Relaxed crystal structures

Li5CrCl8 (Cmmm), relaxed in r2SCAN+U:
{"group": "Cmmm", "cell": {"a": 7.237, "b": 10.163, "c": 7.228}, "sites": [["Li", "2a", 0, 0, 0], ["Li", "8m", 0.25, 0.25, 0.2328], ["Cr", "2d", 0, 0, 0.5], ["Cl", "4i", 0, 0.2483, 0], ["Cl", "4j", 0, 0.2329, 0.5], ["Cl", "8o", 0.2304, 0, 0.2683]]}

Cs2CrCl4 (Cmce), relaxed in r2SCAN+U:
{"group": "Cmce", "cell": {"a": 16.573, "b": 7.405, "c": 7.405}, "sites": [["Cr", "4a", 0, 0, 0], ["Cs", "8d", 0.3591, 0, 0], ["Cl", "8d", 0.1469, 0, 0], ["Cl", "8f", 0, 0.2296, 0.2296]]}

Cs2CrCl6 (I4/mmm), relaxed in r2SCAN+U:
{"group": "I4/mmm", "cell": {"a": 7.152, "c": 10.629}, "sites": [["Cr", "2a", 0, 0, 0], ["Cs", "4d", 0, 0.5, 0.25], ["Cl", "4e", 0, 0, 0.2201], ["Cl", "8h", 0.2265, 0.2265, 0]]}

CrRuCl6 (R3), relaxed in r2SCAN+U:
{"group": "R3", "cell": {"a": 6.033, "c": 18.008}, "sites": [["Cr", "3a", 0, 0, 0.3333], ["Ru", "3a", 0, 0, 0.6665], ["Cl", "9b", 0.645, -0.0006, 0.0743], ["Cl", "9b", 0.354, -0.0013, 0.9255]]}

CrOCl2 (Immm), relaxed in r2SCAN+U:
{"group": "Immm", "cell": {"a": 3.425, "b": 3.56, "c": 12.285}, "sites": [["Cr", "2a", 0, 0, 0], ["O", "2d", 0.5, 0, 0.5], ["Cl", "4j", 0.5, 0, 0.1331]]}

CrTcCl6 (R3), relaxed in r2SCAN+U:
{"group": "R3", "cell": {"a": 6.098, "c": 18.02}, "sites": [["Cr", "3a", 0, 0, 0.3333], ["Tc", "3a", 0, 0, 0.6665], ["Cl", "9b", 0.6426, -0.0029, 0.0747], ["Cl", "9b", 0.354, -0.0036, 0.9251]]}

CrRuCl6 (P-31m), relaxed in r2SCAN+U:
{"group": "P-31m", "cell": {"a": 6.311, "c": 5.933}, "sites": [["Cr", "1a", 0, 0, 0], ["Ru", "1b", 0, 0, 0.5], ["Cl", "6k", 0.2921, 0, 0.249]]}
